Relaxed structures from a DFT study of interstitial Ag in SiC (P63mc)

They can include metastable forms and reference structures, such as a clean host or a free molecule. Learned potentials proposed many of the starting structures, and made any amorphous part.

A periodic cell (AgC80Si80, charge -1), relaxed in HSE06:
161
Lattice="-6.1558 10.6622 0 7.6948 -2.6655 -10.0772 -12.3116 -5.3311 0" pbc="T T T"
Si -4.612 -2.667 -10.062
Si 4.622 -2.666 -10.054
Si -9.213 -0.015 -10.075
Si -7.69 2.671 -10.061
Si 5.982 0.111 -9.999
Si 1.552 7.789 -9.997
Ag -2.815 -5.182 -9.841
C -6.175 -5.324 -8.16
C -7.691 -2.665 -8.189
C -4.611 -2.671 -8.174
C -1.532 -2.666 -8.185
C 1.543 -2.667 -8.19
C 4.619 -2.666 -8.177
C -9.228 0.003 -8.188
C -6.153 0.001 -8.187
C -3.084 -0.008 -8.199
C -0.003 0.005 -8.19
C 3.069 -0.002 -8.194
C -10.775 2.644 -8.159
C -7.694 2.673 -8.172
C -4.621 2.669 -8.192
C -1.545 2.66 -8.192
C 1.54 2.668 -8.196
C -6.147 5.334 -8.179
C -3.069 5.331 -8.188
C -0.002 5.322 -8.192
C -3.087 -5.339 -7.799
Si -0.002 -3.556 -7.554
Si -7.689 -0.886 -7.555
Si -4.617 -0.894 -7.553
Si -1.544 -0.898 -7.57
Si 1.532 -0.893 -7.566
Si -6.158 1.779 -7.553
Si -3.089 1.768 -7.573
Si -0.002 1.777 -7.563
Si 3.078 1.777 -7.565
Si -4.617 4.448 -7.557
Si -1.542 4.437 -7.562
Si 1.542 4.443 -7.563
Si -3.082 7.104 -7.554
Si -4.618 -6.222 -7.507
Si -3.069 -3.555 -7.497
Si -6.147 -3.543 -7.536
Si 4.602 -0.89 -7.542
Si -9.218 1.777 -7.536
Si -7.687 4.449 -7.494
Si -0.007 7.094 -7.542
C -7.698 -6.225 -5.663
C -9.226 -3.559 -5.681
C -6.144 -3.558 -5.655
C -10.77 -0.88 -5.679
C -7.693 -0.889 -5.666
C -4.622 -0.887 -5.659
C -1.55 -0.89 -5.684
C 1.542 -0.894 -5.68
C -12.318 1.775 -5.663
C -9.231 1.788 -5.655
C -6.157 1.771 -5.658
C -3.093 1.767 -5.688
C 0.001 1.779 -5.675
C -4.607 4.441 -5.658
C -1.538 4.446 -5.679
C -6.156 7.108 -5.652
C -3.078 7.107 -5.661
C -3.076 -3.514 -5.605
C -10.814 4.417 -5.614
C -7.654 4.424 -5.601
Si -10.758 -2.657 -5.057
Si -0.011 -0.017 -5.084
Si 3.081 -0.004 -5.057
Si -1.562 2.663 -5.084
Si -9.234 5.329 -5.066
Si 0 5.334 -5.056
Si -6.163 -5.336 -5.016
Si -7.684 -2.671 -5.046
Si -4.611 -2.656 -5.013
Si -1.538 -2.657 -5.024
Si -9.232 0.011 -5.045
Si -6.156 -0.002 -5.032
Si -3.08 -0.002 -5.044
Si -10.782 2.659 -5.017
Si -7.686 2.664 -5.014
Si -4.62 2.662 -5.044
Si -6.143 5.329 -5.017
Si -3.073 5.329 -5.04
Si -4.618 7.997 -5.039
Si -1.541 7.995 -5.034
C -9.214 -5.343 -3.183
C -7.669 -2.675 -3.181
C -10.729 -2.641 -3.186
C -0.009 -0.065 -3.229
C -12.313 0.02 -3.183
C -9.229 0.024 -3.18
C -3.063 0.007 -3.154
C -4.635 2.663 -3.153
C -1.602 2.686 -3.23
C -9.238 5.324 -3.155
C -4.611 -2.659 -3.132
C -6.154 -0.001 -3.141
C -13.849 2.666 -3.148
C -10.777 2.656 -3.136
C -7.698 2.663 -3.135
C -12.315 5.334 -3.134
C -6.147 5.337 -3.132
C -3.077 5.338 -3.148
C -7.693 7.986 -3.139
C -4.606 7.994 -3.148
Si -10.789 -4.488 -2.625
Si -12.36 -1.772 -2.625
Si -1.477 0.922 -2.572
Si -7.7 -4.433 -2.523
Si -9.183 -1.75 -2.548
Si -6.15 -1.781 -2.507
Si -3.066 -1.767 -2.521
Si -13.844 0.89 -2.519
Si -10.768 0.876 -2.524
Si -7.694 0.891 -2.505
Si -4.606 0.885 -2.525
Si -15.382 3.558 -2.518
Si -12.311 3.555 -2.515
Si -9.24 3.551 -2.519
Si -6.167 3.556 -2.517
Si -3.103 3.559 -2.545
Si -10.769 6.221 -2.518
Si -7.704 6.209 -2.522
Si -4.611 6.224 -2.515
Si -6.157 8.862 -2.537
Si -12.147 -3.46 -1.026
C -8.934 -1.608 -0.768
C -10.824 -4.705 -0.717
C -12.566 -1.694 -0.718
C -6.086 -1.779 -0.616
C -13.847 0.898 -0.62
C -10.768 0.87 -0.629
C -7.658 0.945 -0.615
C -4.593 0.895 -0.624
C -1.491 0.914 -0.611
C -9.25 3.545 -0.624
C -15.377 3.554 -0.619
C -12.313 3.557 -0.623
C -6.176 3.573 -0.624
C -3.182 3.579 -0.638
C -13.859 6.232 -0.627
C -10.77 6.223 -0.622
C -7.714 6.191 -0.626
C -4.616 6.224 -0.622
C -6.177 8.782 -0.632
C -9.198 8.898 -0.621
Si -7.656 -2.634 -0.013
Si -15.396 0.021 -0.001
Si -9.186 0.011 -0.015
Si -6.146 -0.002 -0.005
Si -10.782 2.649 -0.008
Si -13.847 2.668 0.001
Si -7.699 2.687 0
Si -4.67 2.669 -0.001
Si -12.321 5.339 -0.005
Si -9.249 5.313 -0.003
Si -6.159 5.336 -0.004
Si -7.71 7.948 0
Si -10.742 8.002 0

A periodic cell (AgC80Si80, net moment 1 μB), relaxed in HSE06:
161
Lattice="-6.1558 10.6622 0 7.6948 -2.6655 -10.0772 -12.3116 -5.3311 0" pbc="T T T"
Si -0.01 -5.328 -10.073
Si -4.613 -2.661 -10.075
Si -6.143 -0.001 -10.063
Si -4.62 2.666 -10.07
Si -0.02 5.327 -10.074
Si 3.081 5.312 -10.065
Si -3.077 -5.283 -9.995
Si -10.821 2.705 -9.901
Si -7.649 2.706 -9.897
C -6.144 -5.328 -8.195
C -7.685 -2.656 -8.204
C -4.616 -2.658 -8.183
C -1.543 -2.664 -8.194
C 1.534 -2.673 -8.205
C 4.611 -2.675 -8.195
C -9.227 0.011 -8.186
C -6.149 0.003 -8.173
C -3.085 0.005 -8.197
C -0.002 0.003 -8.204
C 3.085 0.001 -8.205
C -4.614 2.664 -8.177
C -1.547 2.669 -8.205
C 1.54 2.678 -8.206
C -6.162 5.33 -8.181
C -3.084 5.329 -8.189
C -0.017 5.332 -8.191
C -3.077 -5.276 -8.103
C -10.821 2.646 -8.058
C -7.647 2.648 -8.054
Si -6.153 -3.551 -7.56
Si -0.007 -3.553 -7.564
Si -7.69 -0.884 -7.554
Si -4.617 -0.888 -7.552
Si -1.55 -0.89 -7.587
Si 1.54 -0.896 -7.595
Si 4.633 -0.896 -7.586
Si -3.075 1.778 -7.559
Si -0.007 1.788 -7.594
Si 3.089 1.788 -7.595
Si -4.622 4.442 -7.552
Si -1.547 4.438 -7.56
Si 1.535 4.466 -7.584
Si -3.085 7.106 -7.567
Si -4.614 -6.205 -7.518
Si -3.082 -3.527 -7.519
Si -9.232 1.779 -7.513
Si -6.125 1.764 -7.495
Si -7.698 4.459 -7.513
Si -0.033 7.091 -7.509
C -7.668 -6.236 -5.709
C -6.157 -3.553 -5.663
C -9.215 -3.533 -5.715
C -7.694 -0.882 -5.658
C -4.621 -0.889 -5.657
C -1.566 -0.901 -5.71
C 1.539 -0.911 -5.715
C -10.773 -0.837 -5.709
C -3.076 1.776 -5.662
C -0.016 1.798 -5.715
C -4.618 4.442 -5.655
C -1.542 4.441 -5.664
C -6.165 7.106 -5.668
C -3.079 7.104 -5.671
C -3.089 -3.542 -5.637
C -12.326 1.766 -5.633
C -9.229 1.782 -5.631
C -6.137 1.77 -5.617
C -10.774 4.447 -5.633
C -7.694 4.45 -5.629
Si 1.54 2.725 -5.156
Si -1.551 -2.665 -5.055
Si -0.022 -0.011 -5.147
Si 3.101 -0.012 -5.147
Si -4.62 7.987 -5.065
Si -1.539 7.992 -5.053
Si -6.158 -5.33 -5.036
Si -7.693 -2.661 -5.047
Si -4.625 -2.661 -5.029
Si -9.231 0.009 -5.033
Si -6.153 -0.004 -5.021
Si -3.081 -0.002 -5.044
Si -10.778 2.665 -5.027
Si -7.686 2.668 -5.021
Si -4.607 2.665 -5.022
Si -1.54 2.666 -5.047
Si -9.237 5.338 -5.022
Si -6.155 5.333 -5.03
Si -3.077 5.329 -5.04
Si -0.007 5.33 -5.033
Si -10.772 -4.307 -3.414
C -9.134 -5.368 -3.281
C -0.102 -0.04 -3.282
C -7.704 -2.667 -3.15
C -10.77 -2.524 -3.245
C -3.088 -0.004 -3.151
C -13.816 2.64 -3.166
C -1.53 2.661 -3.151
C -3.07 5.326 -3.15
C -7.736 7.966 -3.168
C -4.617 7.97 -3.174
C -4.633 -2.668 -3.144
C -12.31 -0.002 -3.147
C -9.228 0.01 -3.146
C -6.161 -0.005 -3.138
C -10.771 2.663 -3.141
C -7.689 2.668 -3.138
C -4.608 2.666 -3.139
C -12.31 5.331 -3.145
C -9.241 5.325 -3.139
C -6.156 5.329 -3.144
Si -15.327 3.494 -2.569
Si -6.222 8.82 -2.571
Si -7.694 -4.445 -2.521
Si -12.311 -1.768 -2.516
Si -9.23 -1.762 -2.516
Si -6.167 -1.781 -2.512
Si -3.099 -1.779 -2.521
Si -13.838 0.877 -2.52
Si -10.771 0.887 -2.516
Si -7.695 0.893 -2.516
Si -4.621 0.885 -2.518
Si -1.545 0.882 -2.526
Si -9.234 3.55 -2.516
Si -12.301 3.556 -2.515
Si -6.151 3.553 -2.516
Si -3.068 3.551 -2.517
Si -10.778 6.218 -2.515
Si -7.706 6.201 -2.518
Si -4.613 6.205 -2.524
Ag -10.778 -5.58 -1.678
C -12.303 -1.769 -0.623
C -9.239 -1.771 -0.622
C -6.164 -1.781 -0.622
C -13.842 0.894 -0.626
C -10.772 0.892 -0.623
C -7.696 0.891 -0.625
C -4.618 0.887 -0.627
C -1.535 0.887 -0.616
C -15.371 3.552 -0.602
C -12.312 3.558 -0.623
C -9.236 3.554 -0.625
C -6.153 3.555 -0.626
C -3.069 3.556 -0.626
C -13.858 6.22 -0.61
C -10.78 6.22 -0.624
C -7.701 6.218 -0.628
C -4.612 6.214 -0.63
C -9.244 8.882 -0.63
C -6.176 8.878 -0.602
C -10.774 -4.38 -0.076
Si -13.838 -2.661 -0.004
Si -15.379 0.003 -0.01
Si -9.235 0.002 -0.003
Si -6.159 -0.004 -0.01
Si -3.081 -0.005 -0.005
Si -10.775 2.668 -0.004
Si -7.695 2.667 -0.011
Si -4.611 2.666 -0.012
Si -9.242 5.331 -0.009
Si -6.157 5.333 -0.013
Si -10.782 7.995 0

A periodic cell (AgC80Si80, charge +1), relaxed in HSE06:
161
Lattice="-6.1558 10.6622 0 7.6948 -2.6655 -10.0772 -12.3116 -5.3311 0" pbc="T T T"
Si 0.002 -5.312 -10.076
Si -4.611 -2.661 -10.075
Si -3.063 -0.004 -10.075
Si -4.599 2.66 -10.073
Si -0.069 5.292 -10.054
Si -3.075 -5.26 -10.05
Si 7.598 -2.61 -9.989
Si -6.091 -0.032 -10.046
Si -7.597 2.722 -9.986
Si 3.079 5.221 -9.988
C -6.153 -5.328 -8.192
C -3.078 -5.315 -8.17
C -7.691 -2.663 -8.191
C -4.618 -2.663 -8.187
C -1.541 -2.662 -8.19
C 1.538 -2.665 -8.192
C 4.616 -2.669 -8.194
C -6.138 -0.007 -8.165
C -3.076 -0.001 -8.187
C 0.001 0.002 -8.191
C 3.08 0.002 -8.193
C -4.615 2.663 -8.184
C -1.545 2.662 -8.189
C 1.536 2.668 -8.194
C -6.159 5.333 -8.189
C -3.086 5.326 -8.189
C -0.022 5.319 -8.176
C -9.231 -0.008 -8.146
C -10.78 2.671 -8.148
C -7.683 2.673 -8.142
Si -6.155 -3.553 -7.556
Si -0.003 -3.552 -7.566
Si -3.083 -3.545 -7.553
Si -1.539 -0.887 -7.564
Si 1.54 -0.887 -7.567
Si 4.62 -0.889 -7.57
Si -3.077 1.773 -7.553
Si -0.004 1.779 -7.567
Si 3.079 1.781 -7.569
Si -4.621 4.442 -7.554
Si 1.523 4.44 -7.552
Si -3.081 7.104 -7.568
Si -0.011 7.096 -7.553
Si -4.617 -6.202 -7.541
Si -7.678 -0.896 -7.538
Si -4.605 -0.893 -7.542
Si -9.23 1.779 -7.542
Si -6.139 1.769 -7.534
Si -1.554 4.434 -7.547
Si -7.695 4.461 -7.537
C -7.687 -6.225 -5.678
C -6.162 -3.556 -5.662
C -3.097 -3.559 -5.67
C -9.235 -3.543 -5.678
C -10.773 -0.873 -5.672
C -7.69 -0.888 -5.652
C -4.615 -0.892 -5.652
C -1.546 -0.893 -5.673
C 1.54 -0.887 -5.674
C -12.3 1.768 -5.673
C -9.227 1.781 -5.659
C -3.077 1.775 -5.658
C 0 1.787 -5.675
C -10.775 4.443 -5.655
C -7.696 4.448 -5.652
C -4.619 4.443 -5.659
C -1.543 4.44 -5.657
C -6.166 7.106 -5.674
C -3.071 7.104 -5.676
C -6.149 1.776 -5.649
Si -1.564 -2.677 -5.08
Si -0.008 0.005 -5.074
Si 3.087 0.006 -5.077
Si 1.539 2.69 -5.082
Si -4.618 7.988 -5.075
Si -1.519 7.985 -5.083
Si -6.157 -5.332 -5.039
Si -7.696 -2.664 -5.038
Si -4.627 -2.668 -5.037
Si -9.229 0.006 -5.04
Si -6.151 0 -5.029
Si -3.08 -0.002 -5.037
Si -10.767 2.665 -5.041
Si -7.689 2.669 -5.034
Si -4.613 2.667 -5.033
Si -1.54 2.665 -5.039
Si -9.239 5.33 -5.036
Si -6.157 5.332 -5.037
Si -3.079 5.33 -5.04
Si -0.002 5.33 -5.043
C -9.198 -5.31 -3.197
C -10.77 -2.571 -3.199
C -12.304 0.004 -3.155
C -9.225 0.017 -3.153
C -0.035 0.02 -3.196
C -13.767 2.622 -3.2
C -10.757 2.661 -3.154
C -7.784 7.947 -3.197
C -4.617 7.958 -3.196
C -7.7 -2.658 -3.148
C -4.64 -2.672 -3.15
C -6.156 0.002 -3.145
C -3.086 -0.004 -3.146
C -7.688 2.669 -3.149
C -4.613 2.668 -3.146
C -1.537 2.671 -3.148
C -12.309 5.326 -3.149
C -9.246 5.317 -3.15
C -6.161 5.328 -3.147
C -3.072 5.33 -3.148
Si -10.77 -4.279 -2.626
Si -15.246 3.476 -2.627
Si -6.302 8.802 -2.627
Si -7.68 -4.433 -2.526
Si -12.323 -1.752 -2.519
Si -6.164 -1.772 -2.516
Si -3.12 -1.781 -2.519
Si -9.218 -1.743 -2.519
Si -13.834 0.868 -2.52
Si -10.766 0.891 -2.518
Si -7.689 0.898 -2.518
Si -4.622 0.891 -2.517
Si -1.555 0.896 -2.527
Si -9.227 3.546 -2.518
Si -12.274 3.552 -2.518
Si -6.153 3.552 -2.518
Si -3.077 3.555 -2.518
Si -10.776 6.215 -2.516
Si -7.716 6.187 -2.519
Si -4.617 6.204 -2.527
Ag -16.932 4.439 -1.465
C -10.77 -4.317 -0.561
C -12.315 -1.76 -0.626
C -9.228 -1.753 -0.625
C -6.161 -1.77 -0.624
C -13.837 0.88 -0.626
C -10.769 0.89 -0.625
C -7.692 0.896 -0.625
C -4.624 0.892 -0.625
C -1.571 0.905 -0.627
C -15.278 3.494 -0.559
C -12.287 3.549 -0.624
C -9.229 3.547 -0.625
C -6.155 3.549 -0.625
C -3.077 3.555 -0.625
C -13.819 6.238 -0.625
C -10.771 6.217 -0.624
C -7.712 6.199 -0.627
C -4.617 6.186 -0.627
C -6.27 8.82 -0.558
C -9.262 8.879 -0.627
Si -13.854 -2.649 -0.001
Si -15.377 -0.009 -0.001
Si -9.227 0.016 0
Si -6.159 0.005 -0.002
Si -3.1 -0.005 -0.004
Si -7.691 2.665 -0.001
Si -4.617 2.666 -0.003
Si -9.242 5.317 0.001
Si -6.169 5.317 -0.003
Si -10.791 7.992 0.001

A periodic cell (AgC80Si80, charge +2, net moment 1 μB), relaxed in HSE06:
161
Lattice="-6.1558 10.6622 0 7.6948 -2.6655 -10.0772 -12.3116 -5.3311 0" pbc="T T T"
Si -4.623 -2.652 -10.07
Si -1.515 -2.631 -10.075
Si -6.142 -0.016 -10.075
Si -3.076 -0.003 -10.07
Si 0.002 0.006 -10.071
Si -4.596 2.664 -10.074
Si -1.537 2.656 -10.069
Si 1.54 2.655 -10.074
Si -3.063 5.331 -10.075
Si -9.353 3.626 -8.741
C -2.849 -5.29 -8.335
C -6.444 -5.174 -8.302
C -10.696 2.455 -8.339
C -7.713 -2.653 -8.189
C -4.621 -2.68 -8.186
C -1.529 -2.666 -8.186
C 1.558 -2.654 -8.19
C 4.636 -2.655 -8.192
C -9.22 -0.08 -8.197
C -6.171 0.007 -8.187
C -3.085 -0.004 -8.183
C -0.015 -0.003 -8.183
C 3.03 0.004 -8.19
C 1.528 2.65 -8.185
C -7.778 2.712 -8.209
C -4.632 2.674 -8.186
C -1.546 2.662 -8.181
C -3.045 5.336 -8.189
C 0.012 5.328 -8.188
C -6.06 5.362 -8.193
Si -3.072 -3.554 -7.558
Si 0.03 -3.524 -7.551
Si -1.544 -0.887 -7.552
Si 1.519 -0.882 -7.553
Si -3.081 1.77 -7.551
Si -0.01 1.767 -7.553
Si 3.067 1.772 -7.551
Si -1.525 4.438 -7.555
Si 1.526 4.407 -7.551
Si -3.06 7.111 -7.557
Si 0.005 7.106 -7.558
Si -6.183 -3.527 -7.538
Si -7.687 -0.917 -7.546
Si -4.614 -0.891 -7.55
Si 4.558 -0.881 -7.54
Si -9.253 1.586 -7.481
Si -6.137 1.768 -7.543
Si -4.56 4.452 -7.547
Si -7.526 4.556 -7.481
Ag -4.812 -6.107 -7.374
C -9.237 -3.554 -5.653
C -6.165 -3.556 -5.651
C -3.078 -3.57 -5.675
C -10.772 -0.895 -5.656
C -7.699 -0.889 -5.658
C -4.623 -0.892 -5.663
C -1.543 -0.892 -5.658
C 1.534 -0.887 -5.655
C -12.296 1.784 -5.67
C -6.17 1.784 -5.672
C -3.084 1.775 -5.662
C -0.003 1.773 -5.656
C -4.608 4.447 -5.659
C -1.532 4.443 -5.663
C -6.148 7.111 -5.663
C -3.066 7.11 -5.668
C -7.705 -6.209 -5.642
C -9.246 1.772 -5.647
C -7.688 4.46 -5.645
C -10.792 4.454 -5.326
Si -6.172 -5.322 -4.966
Si -7.694 -2.669 -5.038
Si -4.621 -2.675 -5.042
Si -1.542 -2.674 -5.05
Si -12.309 0.004 -5.042
Si -9.237 -0.012 -5.023
Si -6.159 -0.004 -5.038
Si -3.084 -0.004 -5.042
Si -0.004 -0.003 -5.042
Si 3.069 0.004 -5.031
Si -13.843 2.673 -5.043
Si -10.788 2.672 -4.975
Si -7.699 2.671 -5.032
Si -4.616 2.67 -5.042
Si -1.542 2.666 -5.046
Si 1.536 2.658 -5.039
Si -9.245 5.342 -4.978
Si -6.134 5.345 -5.016
Si -3.066 5.337 -5.042
Si -4.604 7.995 -5.049
C -7.685 -2.662 -3.154
C -4.611 -2.671 -3.152
C -12.309 0.004 -3.152
C -9.232 0.011 -3.153
C -6.156 0.004 -3.154
C -3.084 -0.005 -3.157
C -13.843 2.665 -3.15
C -7.699 2.671 -3.153
C -4.625 2.663 -3.16
C -1.544 2.665 -3.155
C -3.071 5.333 -3.157
C -7.701 7.984 -3.167
C -4.605 7.985 -3.165
C -9.244 -5.325 -3.115
C -10.769 -2.663 -3.129
C -0.002 -0.007 -3.133
C -10.773 2.64 -3.096
C -12.342 5.349 -3.084
C -9.212 5.341 -3.099
C -6.149 5.332 -3.141
Si -10.784 -4.44 -2.551
Si -9.201 -1.755 -2.558
Si -6.157 8.844 -2.57
Si -7.696 -4.424 -2.506
Si -12.325 -1.765 -2.542
Si -6.143 -1.773 -2.526
Si -3.075 -1.783 -2.526
Si -13.848 0.888 -2.523
Si -10.773 0.88 -2.496
Si -7.69 0.896 -2.521
Si -4.618 0.89 -2.525
Si -1.558 0.888 -2.545
Si -15.386 3.538 -2.538
Si -12.311 3.557 -2.502
Si -9.236 3.554 -2.5
Si -6.158 3.554 -2.519
Si -3.09 3.558 -2.541
Si -10.772 6.22 -2.503
Si -7.686 6.218 -2.498
Si -4.608 6.21 -2.523
C -9.16 -1.727 -0.686
C -3.094 3.557 -0.657
C -6.158 8.799 -0.695
C -12.316 -1.763 -0.639
C -6.134 -1.771 -0.629
C -13.852 0.885 -0.624
C -10.771 0.878 -0.606
C -7.682 0.903 -0.626
C -4.615 0.892 -0.63
C -1.555 0.88 -0.644
C -15.388 3.527 -0.633
C -9.235 3.548 -0.61
C -12.314 3.553 -0.608
C -6.159 3.553 -0.627
C -13.837 6.241 -0.61
C -10.765 6.222 -0.61
C -7.691 6.205 -0.61
C -4.611 6.203 -0.63
C -9.223 8.882 -0.628
C -10.779 -4.439 -0.546
Si -10.705 -2.491 -0.137
Si -15.294 5.274 -0.087
Si -6.273 10.518 -0.14
Si -7.659 -2.641 -0.004
Si -6.148 0.009 -0.002
Si -3.097 -0.005 -0.002
Si -4.625 2.666 -0.002
Si -1.559 2.67 -0.039
Si -3.078 5.322 -0.001
Si -7.707 7.963 -0.001
Si -4.616 7.959 -0.012

A periodic cell (AgC80Si80, charge +1), relaxed in HSE06:
161
Lattice="-6.1558 10.6622 0 7.6948 -2.6655 -10.0772 -12.3116 -5.3311 0" pbc="T T T"
Si -4.626 -2.657 -10.069
Si -1.517 -2.635 -10.074
Si -3.078 -0.006 -10.071
Si 0 0.007 -10.071
Si -1.538 2.657 -10.071
Si 1.541 2.656 -10.074
Si -9.388 3.646 -8.7
C -2.825 -5.279 -8.331
C -6.418 -5.19 -8.312
C -10.695 2.431 -8.333
C -4.628 -2.681 -8.188
C -1.53 -2.666 -8.185
C 1.556 -2.653 -8.192
C 4.633 -2.651 -8.195
C -7.716 -2.645 -8.191
C -9.219 -0.082 -8.196
C -6.173 0.009 -8.189
C -3.09 -0.005 -8.183
C -0.022 -0.003 -8.184
C 3.019 0.002 -8.191
C -7.782 2.715 -8.208
C -4.633 2.674 -8.187
C -1.548 2.662 -8.182
C 1.526 2.651 -8.186
C -3.042 5.338 -8.191
C 0.011 5.33 -8.188
C -6.051 5.361 -8.194
Si -6.199 -3.564 -7.569
Si -3.08 -3.558 -7.559
Si 0.031 -3.524 -7.553
Si -7.691 -0.922 -7.551
Si -4.62 -0.898 -7.554
Si -1.547 -0.888 -7.554
Si 1.519 -0.878 -7.558
Si 4.583 -0.851 -7.57
Si -3.083 1.769 -7.554
Si -0.011 1.767 -7.555
Si 3.071 1.771 -7.56
Si -1.523 4.44 -7.557
Si 1.527 4.408 -7.553
Si -3.056 7.118 -7.562
Si 0.005 7.115 -7.558
Si -9.256 1.583 -7.484
Si -6.144 1.769 -7.546
Si -4.556 4.453 -7.55
Si -7.523 4.559 -7.485
Ag -4.826 -6.099 -7.368
C -7.7 -6.208 -5.654
C -9.237 -3.555 -5.657
C -6.162 -3.564 -5.663
C -3.076 -3.575 -5.673
C -10.771 -0.896 -5.657
C -7.697 -0.894 -5.66
C -4.622 -0.895 -5.665
C -1.542 -0.893 -5.658
C 1.535 -0.886 -5.658
C -12.292 1.785 -5.668
C -6.169 1.782 -5.675
C -3.083 1.774 -5.665
C -0.003 1.773 -5.658
C -4.603 4.447 -5.662
C -1.53 4.443 -5.665
C -6.146 7.111 -5.664
C -3.065 7.113 -5.673
C -9.24 1.763 -5.647
C -7.677 4.458 -5.645
C -10.761 4.435 -5.32
Si -4.624 -2.683 -5.051
Si -1.544 -2.676 -5.051
Si -13.839 2.68 -5.051
Si -4.602 7.997 -5.052
Si -6.15 -5.336 -4.986
Si -7.686 -2.679 -5.046
Si -12.306 0.006 -5.043
Si -9.233 -0.017 -5.024
Si -6.159 -0.008 -5.042
Si -3.085 -0.006 -5.045
Si -0.002 -0.003 -5.043
Si 3.077 0.002 -5.038
Si -10.775 2.673 -4.973
Si -7.699 2.669 -5.036
Si -4.617 2.669 -5.046
Si -1.541 2.666 -5.046
Si 1.538 2.656 -5.04
Si -9.241 5.329 -4.976
Si -6.131 5.344 -5.018
Si -3.063 5.34 -5.046
C -7.684 -2.666 -3.158
C -4.611 -2.672 -3.157
C -12.309 0.002 -3.154
C -9.232 0.007 -3.153
C -6.156 0.003 -3.156
C -3.084 -0.005 -3.16
C -13.843 2.667 -3.154
C -7.7 2.67 -3.154
C -4.628 2.663 -3.168
C -1.546 2.665 -3.159
C -3.071 5.337 -3.165
C -7.699 7.985 -3.168
C -4.605 7.987 -3.167
C -9.244 -5.324 -3.117
C -10.77 -2.664 -3.13
C -0.002 -0.005 -3.134
C -10.772 2.63 -3.091
C -12.337 5.345 -3.092
C -9.203 5.343 -3.094
C -6.147 5.334 -3.142
Si -9.201 -1.759 -2.558
Si -6.157 8.848 -2.568
Si -10.784 -4.439 -2.544
Si -7.692 -4.429 -2.51
Si -12.328 -1.766 -2.536
Si -6.142 -1.776 -2.53
Si -3.076 -1.783 -2.529
Si -13.848 0.889 -2.525
Si -10.773 0.875 -2.493
Si -7.691 0.895 -2.522
Si -4.618 0.891 -2.527
Si -1.559 0.89 -2.54
Si -15.385 3.541 -2.538
Si -12.308 3.555 -2.506
Si -9.238 3.554 -2.502
Si -6.158 3.554 -2.521
Si -3.095 3.562 -2.544
Si -10.769 6.217 -2.507
Si -7.683 6.22 -2.496
Si -4.606 6.212 -2.524
C -9.161 -1.729 -0.687
C -3.1 3.561 -0.68
C -6.159 8.803 -0.695
C -12.32 -1.762 -0.641
C -6.134 -1.771 -0.632
C -13.854 0.886 -0.626
C -10.771 0.876 -0.604
C -7.683 0.902 -0.627
C -4.616 0.893 -0.633
C -1.557 0.883 -0.647
C -15.39 3.533 -0.632
C -9.237 3.548 -0.61
C -12.316 3.552 -0.609
C -6.162 3.554 -0.63
C -13.841 6.239 -0.611
C -10.767 6.222 -0.611
C -7.69 6.208 -0.608
C -4.613 6.207 -0.633
C -9.224 8.883 -0.631
C -10.785 -4.435 -0.532
Si -10.711 -2.491 -0.127
Si -15.308 5.283 -0.076
Si -6.276 10.524 -0.129
Si -7.659 -2.643 -0.005
Si -6.147 0.01 -0.004
Si -3.093 -0.001 -0.003
Si -13.841 2.65 0.001
Si -4.621 2.672 -0.003
Si -1.576 2.68 -0.008
Si -12.295 5.329 0.001
Si -3.081 5.316 -0.001
Si -10.757 7.998 0
Si -7.706 7.967 0
Si -4.617 7.961 -0.011
